Relaxed structures: P63mc PbI2(0001) [4H polytype] on P-4m2 Si3Ge(110) [diamond structure (100)]

5 cells of PbI2(0001) on 3 of Si3Ge(110), with [1-100] along [1-1-1]; the film is strained by +1.8% and −2.0% in the plane and +0.1% along its normal. The learned potential PET-MAD placed the film on the substrate, for up to three pairs of terminations. DFT then relaxed up to 6 Å on each side of the interface, with the rest of the substrate held and the rest of the film rigid, and the same atoms of each slab alone.

The interface (27 Ge, 12 H, 40 I, 20 Pb and 81 Si atoms), relaxed in r2SCAN+rVV10:
180
Lattice="5.4703 5.496 0 -10.9406 5.496 0 0 0 67.2" pbc="T T F"
H -0.571 2.248 7.323
H -7.76 6.045 7.329
H -2.29 6.045 7.329
H 3.181 6.045 7.329
H -6.041 7.744 7.323
H -0.571 7.744 7.323
Si -1.432 1.404 8.196
Si -6.902 6.9 8.196
Si -1.432 6.9 8.196
H -4.695 4.768 8.575
H 0.775 4.768 8.575
H -4.695 10.264 8.575
H -3.507 3.562 8.709
H 1.963 3.562 8.709
H -3.507 9.058 8.709
Ge -0.071 0.074 9.557
Si -2.695 2.713 9.615
Ge -5.541 5.57 9.557
Ge -0.071 5.57 9.557
Si -8.165 8.209 9.615
Si -2.695 8.209 9.615
Si 1.348 1.402 10.93
Si -6.815 4.102 10.93
Si -1.345 4.102 10.93
Si -4.122 6.898 10.93
Si 1.348 6.898 10.93
Si -6.815 9.598 10.93
Si -5.463 2.755 12.309
Si 0.007 2.755 12.309
Ge -8.211 5.493 12.293
Ge -2.741 5.493 12.293
Ge 2.729 5.493 12.293
Si -5.463 8.251 12.309
Si -1.372 1.408 13.664
Si -4.097 4.09 13.674
Si 1.374 4.09 13.674
Si -6.842 6.904 13.664
Si -1.372 6.904 13.664
Si -4.097 9.586 13.674
Ge 0 0 15.038
Si -2.735 2.748 15.038
Si 2.735 2.748 15.038
Ge -5.47 5.496 15.038
Ge 0 5.496 15.038
Si -2.735 8.244 15.038
Si 1.368 1.401 16.405
Si -6.838 4.095 16.405
Si -1.368 4.095 16.405
Si -4.103 6.897 16.405
Si 1.368 6.897 16.405
Si -6.838 9.591 16.405
Si -5.47 2.748 17.773
Si 0 2.748 17.773
Ge -8.205 5.496 17.773
Ge -2.735 5.496 17.773
Ge 2.735 5.496 17.773
Si -5.47 8.244 17.773
Si -1.368 1.401 19.14
Si -4.103 4.095 19.14
Si 1.368 4.095 19.14
Si -6.838 6.897 19.14
Si -1.368 6.897 19.14
Si -4.103 9.591 19.14
Ge 0 0 20.508
Si -2.735 2.748 20.508
Si 2.735 2.748 20.508
Ge -5.47 5.496 20.508
Ge 0 5.496 20.508
Si -2.735 8.244 20.508
Si 1.368 1.401 21.876
Si -6.838 4.095 21.876
Si -1.368 4.095 21.876
Si -4.103 6.897 21.876
Si 1.368 6.897 21.876
Si -6.838 9.591 21.876
Si -5.47 2.748 23.243
Si 0 2.748 23.243
Ge -8.205 5.496 23.243
Ge -2.735 5.496 23.243
Ge 2.735 5.496 23.243
Si -5.47 8.244 23.243
Si -1.368 1.401 24.611
Si -4.103 4.095 24.611
Si 1.368 4.095 24.611
Si -6.838 6.897 24.611
Si -1.368 6.897 24.611
Si -4.103 9.591 24.611
Ge 0 0 25.978
Si -2.735 2.748 25.978
Si 2.735 2.748 25.978
Ge -5.47 5.496 25.978
Ge 0 5.496 25.978
Si -2.735 8.244 25.978
Si 1.378 1.397 27.308
Si -4.122 6.92 27.313
Si -6.798 4.052 27.374
Si -1.384 4.108 27.372
Si 4.062 4.132 27.365
Si 1.378 6.894 27.38
Ge -8.198 5.487 28.644
Si 0.028 2.729 28.675
Ge -2.798 5.537 28.724
Si -5.493 8.254 28.651
Si -5.418 2.726 28.811
Ge 2.725 5.524 28.817
Si -1.261 1.409 30.14
Si 1.346 4.03 30.132
Si -6.835 6.883 30.058
Si -4.13 9.614 30.052
Si -4.126 4.176 30.211
Si -1.42 6.906 30.152
Si -2.214 3.241 31.262
Ge -0.458 5.056 31.341
Si -8.315 8.075 31.475
Si -2.683 8.399 31.466
Ge -5.781 5.294 31.611
Ge -10.644 5.733 31.585
Si -4.717 7.414 31.994
Si -6.317 9.145 31.964
Si -1.15 3.834 33.29
I -2.974 5.279 34.545
I 2.3 5.897 34.667
I -9.651 6.625 35.029
I -6.825 3.738 35.1
I -5.646 8.046 35.242
Pb 0.192 3.854 35.887
Pb -4.177 2.874 36.711
Pb 4.509 5.163 36.962
Pb -3.018 7.428 37.101
Pb -7.4 6.228 37.214
I -1.542 2.381 38.458
I -0.356 6.442 38.476
I 2.553 3.367 38.637
I -4.726 5.235 38.788
I -3.925 9.84 38.91
I 0.91 1.343 42.004
I -6.748 3.541 42.004
I -2.372 4.641 42.004
I 2.004 5.74 42.004
I -5.654 7.938 42.004
Pb -1.619 2.106 43.886
Pb 2.757 3.205 43.886
Pb -4.901 5.403 43.886
Pb -0.525 6.502 43.886
Pb -3.807 9.8 43.886
I -4.154 2.862 45.771
I 0.222 3.961 45.771
I 4.598 5.061 45.771
I -7.437 6.16 45.771
I -3.06 7.259 45.771
I 0.963 1.411 49.071
I -6.696 3.609 49.071
I -2.32 4.709 49.071
I 2.057 5.808 49.071
I -5.602 8.006 49.071
Pb -4.167 2.848 50.955
Pb 0.209 3.947 50.955
Pb 4.586 5.046 50.955
Pb -7.449 6.146 50.955
Pb -3.073 7.245 50.955
I -1.631 2.091 52.839
I 2.746 3.19 52.839
I -4.913 5.388 52.839
I -0.537 6.488 52.839
I -3.819 9.785 52.839
I 0.878 1.308 56.139
I -6.78 3.507 56.139
I -2.404 4.606 56.139
I 1.972 5.705 56.139
I -5.686 7.903 56.139
Pb -1.646 2.074 58.016
Pb 2.73 3.173 58.016
Pb -4.929 5.371 58.016
Pb -0.552 6.471 58.016
Pb -3.835 9.768 58.016
I -4.174 2.836 59.903
I 0.202 3.935 59.903
I 4.578 5.034 59.903
I -7.457 6.133 59.903
I -3.08 7.232 59.903

The strained slab of P63mc PbI2(0001) [4H polytype] alone (40 I and 20 Pb atoms), relaxed in r2SCAN+rVV10:
60
Lattice="5.4703 5.496 0 -10.9406 5.496 0 0 0 38.4" pbc="T T F"
I 1.015 1.535 6.706
I -6.643 3.733 6.705
I -2.267 4.831 6.707
I 2.11 5.931 6.707
I -5.549 8.128 6.705
Pb -4.112 2.968 8.594
Pb 0.266 4.069 8.594
Pb 4.642 5.167 8.593
Pb -7.393 6.266 8.593
Pb -3.018 7.367 8.593
I -1.587 2.204 10.475
I 2.79 3.301 10.477
I -4.87 5.5 10.474
I -0.496 6.599 10.476
I -3.775 9.899 10.475
I 0.904 1.396 13.796
I -6.755 3.594 13.796
I -2.378 4.693 13.796
I 1.998 5.793 13.796
I -5.661 7.991 13.796
Pb -1.625 2.158 15.678
Pb 2.751 3.258 15.678
Pb -4.907 5.456 15.678
Pb -0.531 6.555 15.678
Pb -3.814 9.853 15.678
I -4.161 2.915 17.563
I 0.215 4.014 17.563
I 4.592 5.113 17.563
I -7.443 6.213 17.563
I -3.067 7.312 17.563
I 0.956 1.464 20.863
I -6.702 3.662 20.863
I -2.326 4.761 20.863
I 2.05 5.861 20.863
I -5.608 8.059 20.863
Pb -4.173 2.901 22.747
Pb 0.203 4 22.747
Pb 4.579 5.099 22.747
Pb -7.455 6.199 22.747
Pb -3.079 7.298 22.747
I -1.637 2.144 24.631
I 2.739 3.243 24.631
I -4.919 5.441 24.631
I -0.543 6.54 24.631
I -3.825 9.838 24.631
I 0.872 1.361 27.93
I -6.786 3.56 27.93
I -2.41 4.659 27.93
I 1.966 5.758 27.93
I -5.692 7.956 27.93
Pb -1.653 2.127 29.808
Pb 2.724 3.226 29.808
Pb -4.935 5.424 29.808
Pb -0.559 6.524 29.808
Pb -3.841 9.821 29.808
I -4.181 2.889 31.695
I 0.196 3.988 31.695
I 4.572 5.087 31.695
I -7.463 6.186 31.695
I -3.087 7.285 31.695
